Relaxed structures from a DFT study of randomly placed interstitial B atoms in W (Im-3m); 6.0 per 100 lattice sites

They can include metastable forms, forms that only their symmetry keeps from distorting, and reference structures, such as a clean host or a free molecule. Many lattices were held, and may come from another functional. Learned potentials proposed many of the starting structures, and made any amorphous part.

A periodic cell (12 B and 200 W atoms), relaxed in PBEsol with the lattice free:
212
Lattice="-3.155 -6.4189 -12.683 3.1575 -12.8499 6.347 -14.2316 -1.6088 4.7667" pbc="T T T"
W -4.775 -7.98 -11.144
B -3.174 -11.203 -9.493
W -6.358 -9.569 -9.511
W -3.175 -9.215 -9.549
W -6.326 -6.418 -9.527
W -3.087 -6.341 -9.5
W -1.565 -11.354 -7.979
W -7.985 -7.973 -7.958
W -7.933 -11.176 -7.922
W -4.721 -11.17 -7.913
W -14.205 -8.005 -7.923
W -11.113 -8 -7.908
W -4.793 -7.946 -7.925
W -4.697 -4.839 -7.946
W -1.576 -14.545 -7.837
B -4.742 -9.479 -6.468
W -12.627 -12.844 -6.356
W -9.466 -12.811 -6.362
W -15.763 -9.604 -6.368
W -3.107 -6.394 -6.361
W -6.33 -16.152 -6.341
W -3.119 -16.161 -6.315
W -3.177 -12.886 -6.277
W -6.322 -12.837 -6.3
W -2.761 -9.683 -6.295
W -12.659 -9.624 -6.291
W -9.583 -9.61 -6.307
W -6.732 -9.564 -6.325
W -6.364 -6.463 -6.332
W -9.53 -6.422 -6.308
W -12.647 -6.39 -5.921
W -4.734 -17.77 -4.756
W -7.852 -17.68 -4.788
W -1.557 -17.693 -4.752
W -14.231 -14.517 -4.78
W -7.858 -14.493 -4.779
W -14.169 -11.327 -4.808
W -11.065 -11.272 -4.752
W -4.787 -10.839 -4.817
W -4.741 -7.967 -4.796
W -1.474 -7.976 -4.816
W -1.583 -4.774 -4.755
W -4.722 -14.853 -4.703
W -1.589 -14.489 -4.731
W -10.977 -14.428 -4.749
B -4.741 -12.843 -4.747
W -1.502 -11.304 -4.745
W -7.936 -11.247 -4.731
W -14.25 -8.051 -4.7
W -11.059 -8.032 -4.672
W -7.967 -7.962 -4.696
W -7.929 -4.842 -4.717
W -4.724 -4.845 -4.733
W -9.472 -19.301 -3.539
W -9.408 -12.91 -3.27
W -6.348 -19.285 -3.203
W -12.633 -16.078 -3.162
W -9.441 -16.088 -3.197
W -0.03 -15.997 -3.205
W -12.658 -12.954 -3.228
W -6.286 -12.858 -3.203
W 0.006 -12.86 -3.163
W -3.183 -12.84 -3.196
W -15.602 -9.969 -3.166
W -3.149 -9.605 -3.216
W -9.456 -6.366 -3.151
W -3.172 -6.377 -3.216
W -6.32 -3.235 -3.184
W -3.176 -3.209 -3.162
W -6.331 -16.151 -3.144
W -3.127 -16.146 -3.125
W -12.594 -9.666 -3.123
W -9.511 -9.642 -3.14
W -6.389 -9.558 -3.148
B -15.805 -7.98 -3.14
W -6.324 -6.409 -3.147
W -12.683 -6.324 -3.103
W -15.828 -5.985 -3.146
W -1.552 -8.007 -1.981
W -11.078 -11.637 -1.66
W -4.779 -11.162 -1.666
W -1.546 -11.188 -1.666
W -14.197 -20.868 -1.575
B -9.503 -19.281 -1.555
W -14.197 -17.696 -1.563
W -11.032 -17.703 -1.566
W -7.941 -17.715 -1.563
W -4.797 -17.737 -1.603
W -11.057 -14.587 -1.623
W -7.834 -14.55 -1.638
W -14.218 -14.526 -1.578
W -4.708 -14.486 -1.569
W -1.61 -14.432 -1.558
W -7.881 -11.233 -1.628
B -11.034 -9.639 -1.569
W -14.217 -7.974 -1.604
W -4.746 -7.993 -1.608
W -11.071 -7.642 -1.551
W -11.02 -4.772 -1.583
W -7.881 -4.803 -1.575
W -4.737 -4.809 -1.592
W -1.596 -4.803 -1.595
W -1.586 -1.62 -1.58
W -14.08 -11.365 -1.549
W -7.905 -7.986 -1.542
W -14.247 -4.769 -1.541
W -9.397 -12.967 -0.351
W -6.306 -12.853 -0.056
W -3.16 -12.447 -0.054
W -0.107 -9.639 -0.066
W -0.076 -6.397 -0.068
W -12.626 -19.239 0.028
W -3.171 -16.446 -0.003
W -12.653 -16.063 0.008
W -9.466 -16.069 0.007
W -6.31 -16.09 0.012
W -0.059 -16.006 0.042
B -3.169 -14.446 -0.001
W -12.624 -12.941 0.024
W -0.028 -12.797 0.017
W -12.582 -9.645 -0.026
W -9.48 -9.634 -0.023
W -6.324 -9.624 -0.016
W -3.159 -9.542 -0.028
B -1.59 -7.995 0.016
W -6.296 -6.392 0.009
W -3.14 -6.429 0.004
W -9.478 -3.238 0.001
W -6.306 -3.215 -0.025
W -3.155 -3.216 -0.011
W -0.009 -3.194 0.015
W -12.658 -6.415 0.086
W -9.438 -6.383 0.053
W -12.649 -3.556 0.067
W -4.736 -14.458 1.548
W -14.144 -11.283 1.539
W -7.956 -11.313 1.529
W 1.145 -8.067 1.54
W -14.182 -7.978 1.543
W -7.878 -1.655 1.53
W -11.076 -17.527 1.614
W -11.038 -14.435 1.618
W -7.908 -14.435 1.603
W -1.625 -14.434 1.577
W 1.539 -14.448 1.62
B -9.497 -12.866 1.638
W -11.029 -11.282 1.605
W -4.77 -11.259 1.55
W -1.591 -11.218 1.643
W 1.525 -11.228 1.618
W -11.028 -8.028 1.619
W -7.873 -8.038 1.614
W -4.78 -8.021 1.616
W -7.923 -4.763 1.566
W -4.709 -4.759 1.557
W -1.59 -4.788 1.638
W -4.746 -1.624 1.562
W -7.877 -17.581 1.653
W -11.034 -4.863 1.658
W -14.274 -4.844 1.661
W -1.753 -8.116 2.006
W -6.317 -10.024 3.148
W -12.668 -9.612 3.118
W -6.304 -16.055 3.186
W -12.697 -15.96 3.206
W -9.488 -16.033 3.236
W -6.329 -12.932 3.162
W -3.171 -12.881 3.16
W -0.002 -12.884 3.188
W -12.649 -12.835 3.196
W -3.244 -9.743 3.249
W -9.475 -9.639 3.176
B -6.303 -8.028 3.162
W -12.652 -6.425 3.215
W -9.475 -6.402 3.194
W -6.34 -6.029 3.152
W -12.654 -3.238 3.194
W -9.5 -3.199 3.177
W -6.352 -3.133 3.169
W -0.034 -9.774 3.271
W -3.225 -6.356 3.251
W -0.069 -6.774 3.38
W -9.519 -12.869 3.614
W -4.736 -14.491 4.734
W -1.583 -14.479 4.739
W -7.852 -7.957 4.7
W -7.891 -14.495 4.844
W -7.847 -11.253 4.781
W -4.722 -11.342 4.778
W -1.585 -11.321 4.792
W 1.593 -11.292 4.784
W -11.196 -11.137 4.767
W -11.081 -8.057 4.78
W -4.777 -8.029 4.75
W -11.07 -4.825 4.77
W -7.954 -4.748 4.793
W -11.124 -14.485 4.864
W -1.66 -8.137 4.914
W -6.303 -12.875 6.293
W -3.152 -12.906 6.324
W 0.003 -12.883 6.333
W -6.231 -9.644 6.321
B -9.51 -14.406 6.362
W -9.543 -12.416 6.416
B -11.101 -9.629 6.358
W -9.105 -9.552 6.356
W -12.715 -6.456 6.371
W -7.961 -14.524 7.91
W -11.066 -14.448 7.946
W -11.149 -11.175 7.971
W -7.857 -11.194 7.961
W -9.483 -12.84 9.521

A periodic cell (12 B and 200 W atoms), relaxed in PBEsol with the lattice free:
212
Lattice="-0.0051 -6.3737 -12.724 -12.6858 -6.3843 3.1811 -6.3457 12.7677 -6.3747" pbc="T T T"
W -7.907 4.805 -17.518
W -15.869 0.046 -15.933
W -9.549 0.023 -15.901
W -6.374 0.391 -15.859
W -12.683 3.188 -15.892
W -9.543 3.224 -15.909
W -6.361 3.285 -15.914
W -6.35 6.436 -15.916
W -17.478 -1.551 -14.364
W -14.295 -1.562 -14.412
W -11.095 -1.588 -14.344
W -7.924 -1.603 -14.317
W -4.811 -1.563 -14.317
W -14.26 1.604 -14.334
W -11.116 1.614 -14.333
W -17.418 1.665 -14.283
W -8.025 1.714 -14.319
W -4.714 1.731 -14.318
W -11.107 4.797 -14.309
W -7.944 4.83 -14.336
W -15.895 -3.159 -12.777
W -12.665 -3.209 -12.774
B -6.372 -1.572 -12.778
W -12.655 0.041 -12.8
W -15.887 0.054 -12.785
W -6.376 0.431 -12.768
W -12.695 -6.362 -12.688
W -3.119 -6.382 -12.688
W -15.865 -6.318 -12.697
W -6.323 -3.573 -12.719
W -9.537 -3.211 -12.721
W -3.166 -3.166 -12.716
W -9.535 0.045 -12.75
W -3.181 0.084 -12.73
W -15.841 3.184 -12.713
W -12.68 3.19 -12.739
W -9.549 3.241 -12.73
W -6.368 3.321 -12.741
W -9.527 6.393 -12.729
W -6.357 6.413 -12.745
W -6.357 9.534 -12.725
W -9.577 -6.387 -12.647
W -6.275 -6.445 -12.637
W -14.268 -1.564 -11.541
W -4.797 -1.567 -11.27
W -11.096 -1.587 -11.201
W -7.935 -1.585 -11.237
W -17.453 -1.542 -11.184
W -14.275 1.584 -11.171
W -11.122 1.608 -11.166
W -14.245 4.727 -11.157
W -4.823 4.854 -11.163
W -4.725 -7.998 -11.076
W -14.3 -7.912 -11.089
W -11.116 -4.771 -11.118
W -7.964 -4.836 -11.087
W -4.708 -4.841 -11.105
W -14.271 -4.726 -11.133
W -1.606 -4.74 -11.101
W -1.608 -1.544 -11.133
W -17.456 1.594 -11.144
W -8.004 1.676 -11.138
W -4.794 1.658 -11.144
W -11.119 4.79 -11.141
W -7.97 4.816 -11.146
W -7.948 7.958 -11.138
W -7.918 -7.991 -11.007
W -11.115 -7.945 -10.726
W -6.377 -3.258 -9.627
W -9.53 -3.19 -9.581
W -3.143 -3.225 -9.586
W -12.698 -3.139 -9.559
W -15.849 -0.013 -9.562
W -12.719 -0.005 -9.586
W -9.555 0.024 -9.614
W -3.159 0.032 -9.602
W -6.406 0.064 -9.637
W -15.868 3.096 -9.553
W -12.71 3.162 -9.564
W -9.575 3.211 -9.57
W -9.558 6.358 -9.551
W -6.404 6.382 -9.553
W -12.673 -12.352 -9.537
W -9.479 -9.578 -9.481
W -12.735 -9.497 -9.475
W -9.483 -6.355 -9.473
W -6.329 -6.412 -9.518
W -3.158 -6.382 -9.522
W -12.731 -6.295 -9.491
W -15.849 -3.119 -9.535
B -14.273 -1.572 -9.55
W -6.459 3.226 -9.548
W -3.581 3.231 -9.526
W -12.708 6.341 -9.541
W -6.356 9.529 -9.524
W -4.775 -1.619 -8.404
W -7.934 -1.609 -8.153
W -11.048 -4.82 -7.962
W -7.909 -4.822 -7.961
W -4.749 -4.816 -7.983
W -1.586 -4.794 -7.953
W -11.073 -1.555 -8.04
W -1.543 -1.649 -8.012
W -17.475 1.593 -7.964
W -14.293 1.581 -7.957
W -11.138 1.626 -7.998
W -7.959 1.621 -8.018
W -11.136 4.791 -7.968
W -7.987 7.9 -7.971
W -4.779 7.962 -7.99
W -11.089 -7.972 -7.862
W -7.91 -7.987 -7.905
W -14.27 -4.731 -7.907
W -4.742 1.578 -7.936
W -17.486 4.732 -7.903
W -14.26 4.73 -7.93
W -7.974 4.786 -7.95
W -4.87 4.862 -7.928
W -11.121 7.929 -7.922
W -14.275 -1.606 -7.568
W -9.553 0.027 -6.521
W -6.282 -0.031 -6.489
B -3.018 1.575 -6.482
W -12.682 -9.569 -6.36
W -12.638 -6.399 -6.365
W -6.329 -6.394 -6.353
W -6.301 -3.254 -6.446
W -3.186 -3.266 -6.368
W -12.274 -3.193 -6.357
W -9.439 -3.232 -6.446
B -4.828 -1.722 -6.391
W -3.142 -0.431 -6.384
W -15.935 0.048 -6.356
W -12.683 0.084 -6.374
W -6.362 3.145 -6.352
W -15.89 3.192 -6.379
W -12.719 3.216 -6.387
W -9.583 3.25 -6.445
W -3.201 3.575 -6.353
W -15.87 6.375 -6.374
W -12.708 6.367 -6.357
W -9.554 6.361 -6.354
W -6.377 9.201 -6.372
B -6.339 11.187 -6.365
W -9.476 -6.421 -6.338
W -6.408 6.328 -6.321
W -9.514 9.533 -6.345
B -14.266 -3.284 -6.227
W -7.911 -1.573 -5.229
W -11.076 -1.452 -4.853
B -6.279 1.396 -4.884
W -8.278 1.635 -4.922
W -11.122 -8.052 -4.774
W -14.209 -4.841 -4.785
W -7.937 -4.824 -4.756
W -4.771 -4.825 -4.75
W -14.287 -1.58 -4.797
W -4.286 1.56 -4.767
W -14.354 1.669 -4.823
W -11.171 1.661 -4.808
W -17.473 4.811 -4.762
W -14.305 4.802 -4.794
W -11.13 4.79 -4.776
W -14.275 7.966 -4.77
W -11.114 7.954 -4.758
W -8.017 7.967 -4.757
W -4.737 7.998 -4.769
W -11.034 -4.86 -4.718
W -1.538 -1.665 -4.704
W -7.953 4.765 -4.727
W -4.81 4.817 -4.683
W -4.686 -1.683 -4.38
W -9.411 -2.81 -3.259
B -11.104 0.164 -3.316
W -9.522 -6.787 -3.159
W -12.662 -6.468 -3.166
W -12.689 -3.186 -3.224
B -7.649 -1.587 -3.217
W -9.118 -0.008 -3.153
W -15.96 0.079 -3.175
W -13.101 0.087 -3.217
W -6.323 2.751 -3.202
W -15.902 3.215 -3.207
W -12.735 3.228 -3.199
W -9.547 3.193 -3.174
W -12.694 6.387 -3.199
B -9.478 -4.792 -3.149
W -6.328 -3.27 -3.103
W -3.14 -3.281 -3.107
W -6.221 -0.009 -3.116
W -3.045 -0.049 -3.097
W -3.115 3.247 -3.141
B -6.385 4.749 -3.148
W -11.192 -1.498 -1.979
W -14.174 -4.798 -1.644
W -11.081 -4.777 -1.634
W -7.954 -4.812 -1.563
W -4.625 1.529 -1.555
W -11.12 1.599 -1.628
W -14.329 1.665 -1.57
W -1.566 1.664 -1.62
W -14.29 -1.553 -1.535
W -1.545 -1.633 -1.532
W -7.946 1.535 -1.504
W -4.699 -1.648 -1.445
W -7.862 -1.627 -1.197
W -12.654 -6.357 0.025
W -12.66 -3.129 0.02
B -11.115 -1.579 0.009
W -6.305 -3.257 0.084
W -9.56 -3.17 0.059
W -11.066 -4.729 1.57

A periodic cell (12 B and 200 W atoms), relaxed in PBEsol with the lattice free:
212
Lattice="-0.0045 12.738 6.3481 0.0004 6.361 -12.6805 -15.9514 0.0043 0.0027" pbc="T T T"
W -11.167 7.925 -11.118
W -14.356 7.971 -11.101
W -8.007 7.974 -11.068
W -4.753 8.05 -11.079
W -1.593 8.051 -11.098
W -12.787 6.342 -9.577
W -9.596 9.517 -9.573
W -9.586 6.335 -9.53
W -15.932 6.429 -9.507
W -6.346 6.376 -9.528
W -3.21 6.44 -9.502
W -15.939 9.537 -9.495
W -12.778 9.509 -9.533
W -6.373 9.55 -9.522
W -3.175 9.575 -9.502
W -12.786 12.619 -9.506
W -15.939 12.679 -9.472
W -6.371 12.678 -9.523
W -3.154 12.717 -9.503
W -14.353 4.779 -7.954
W -4.733 4.769 -7.98
W -1.575 4.879 -7.957
W -11.265 7.927 -8.023
W -7.943 7.89 -7.962
W -11.216 11.123 -7.976
W -7.945 11.117 -7.973
W -7.963 14.201 -7.982
W -4.739 14.235 -7.954
W -11.283 4.746 -7.95
W -7.907 4.809 -7.901
W -14.356 7.945 -7.934
W -4.737 8.003 -7.938
W -1.577 7.984 -7.932
W -14.351 11.096 -7.92
W -4.781 11.114 -7.933
W -1.587 11.107 -7.916
W -14.389 14.235 -7.875
W -11.183 14.201 -7.941
W -1.599 14.271 -7.89
W -9.561 15.892 -6.788
W -9.61 9.525 -6.728
W -15.939 6.381 -6.352
W -9.993 6.37 -6.371
B -7.996 6.377 -6.357
W -12.769 9.538 -6.356
W -6.383 9.518 -6.36
W -9.572 12.683 -6.391
W -12.771 15.886 -6.439
B -6.397 17.49 -6.364
W -9.57 3.213 -6.259
W -6.336 3.215 -6.332
W -3.195 3.229 -6.325
W -15.939 3.273 -6.317
W -12.845 6.369 -6.328
W -5.999 6.376 -6.326
W -3.118 6.375 -6.341
W -15.917 9.525 -6.346
W -3.159 9.53 -6.329
W -6.37 12.616 -6.339
W -3.214 12.638 -6.35
W -15.931 12.65 -6.35
W -12.764 12.686 -6.343
W -6.352 15.486 -6.333
W -3.18 15.89 -6.333
W -0.061 15.892 -6.325
W -12.78 3.229 -5.96
W -11.086 17.504 -4.856
W -7.972 4.828 -4.78
W -1.587 4.786 -4.76
W -8.061 7.933 -4.821
W -1.515 7.901 -4.792
W -14.322 7.959 -4.761
W -1.524 11.045 -4.777
W -8.075 11.149 -4.793
W -14.39 14.259 -4.803
W -11.1 14.301 -4.805
B -9.533 15.902 -4.793
B -1.622 15.918 -4.784
W -7.959 17.468 -4.794
W -4.837 17.539 -4.809
W -14.39 17.577 -4.838
W -1.642 17.915 -4.791
W -14.39 4.829 -4.704
W -11.182 4.811 -4.664
W -4.733 4.778 -4.707
W -11.204 8.027 -4.713
W -4.758 7.995 -4.685
B -9.603 9.542 -4.729
W -14.318 11.116 -4.744
W -11.157 11.139 -4.727
W -4.809 11.066 -4.711
W -1.61 13.921 -4.749
W -4.764 14.215 -4.714
W -8.022 14.275 -4.706
W -12.787 15.921 -3.603
W -15.95 15.994 -3.283
W -9.568 3.218 -3.157
W -6.372 3.245 -3.173
W -3.168 3.197 -3.181
W -0.013 3.221 -3.158
W -15.91 6.365 -3.169
W -6.404 6.382 -3.171
W -3.127 6.359 -3.157
W -15.82 9.507 -3.195
W -2.831 9.468 -3.184
W -6.818 9.556 -3.171
W -12.785 12.758 -3.175
W -6.363 15.888 -3.155
W -3.209 15.966 -3.25
W -12.765 3.276 -3.073
W -12.779 6.39 -3.139
W -9.632 6.388 -3.14
B -4.836 9.53 -3.094
W -12.752 9.576 -3.13
W -3.183 12.638 -3.082
W -15.941 12.676 -3.112
W -6.393 12.705 -3.142
W -9.607 12.754 -3.088
W -9.566 15.915 -2.792
W -9.679 9.634 -2.732
W -1.604 1.628 -1.593
W -7.989 1.675 -1.608
W -4.752 1.702 -1.617
W -1.545 4.745 -1.606
W -14.353 4.778 -1.562
W -11.176 4.784 -1.555
W -8.029 4.772 -1.627
W -4.778 4.83 -1.57
W -14.328 7.916 -1.586
W -8.071 7.927 -1.553
W -4.785 7.927 -1.577
W -1.472 7.869 -1.59
W -14.341 11.142 -1.559
W -4.804 11.082 -1.552
B -1.595 12.75 -1.564
W -4.762 14.341 -1.591
W -14.384 14.406 -1.62
W -1.588 14.74 -1.607
B -12.831 15.922 -1.608
W -14.392 1.679 -1.534
W -11.132 1.659 -1.546
W -11.235 7.923 -1.525
W -1.475 10.76 -1.49
W -11.273 11.242 -1.481
W -7.988 11.231 -1.475
W -7.934 14.343 -1.523
W -11.26 14.362 -1.53
W -3.235 0.097 -0.062
W -15.949 12.818 -0.051
W -12.759 0.044 -0.022
W -9.542 0.035 -0.042
W -0.005 0.081 -0.028
W -6.366 0.398 0.007
W -15.947 3.202 0.019
W -12.759 3.193 0.024
W -9.585 3.196 0.002
W -3.165 3.233 -0.006
W -6.399 3.278 -0.005
W -15.874 6.321 0.021
W -12.771 6.32 0.018
W -9.654 6.352 0.026
W -6.767 6.352 0.014
B -4.781 6.387 -0.006
W -2.794 6.371 0.035
W -15.835 9.431 0.032
W -12.796 9.491 0
W -6.442 9.482 -0.031
W -3.141 12.706 0.01
W -12.856 12.842 0.01
W -6.339 12.828 -0.026
W -3.167 9.508 0.087
W -9.628 9.598 0.101
W -9.582 12.773 0.073
W -14.355 4.749 1.6
W -11.184 4.742 1.588
W -8.031 4.734 1.611
W -4.772 4.817 1.566
W -1.534 4.758 1.638
W -14.366 7.866 1.592
W -11.181 7.89 1.574
W -4.79 7.921 1.576
W -8.022 7.977 1.619
W -5.092 11.13 1.615
B -3.113 11.132 1.584
W -1.124 11.126 1.629
W -14.359 11.164 1.649
W -11.622 11.188 1.615
B -9.629 11.198 1.612
W -7.644 11.174 1.632
W -14.436 14.388 1.619
W -11.127 14.377 1.622
W -7.947 14.387 1.6
W -4.771 14.356 1.59
W -1.591 14.364 1.586
W -1.517 7.963 1.663
W -9.596 6.328 3.14
W -9.61 9.575 3.099
W -3.166 12.734 3.133
W -12.792 9.151 3.188
W -6.369 9.44 3.24
W -3.166 9.57 3.187
W -15.936 12.835 3.237
W -9.555 12.775 3.165
W -6.351 12.876 3.235
W -12.799 13.155 3.227
W -15.91 9.466 3.277
B -12.911 11.153 3.298
W -11.228 11.21 4.708
W -7.907 11.206 4.72
W -14.393 11.156 4.789
W -4.805 11.152 4.77
W -1.594 11.171 4.759
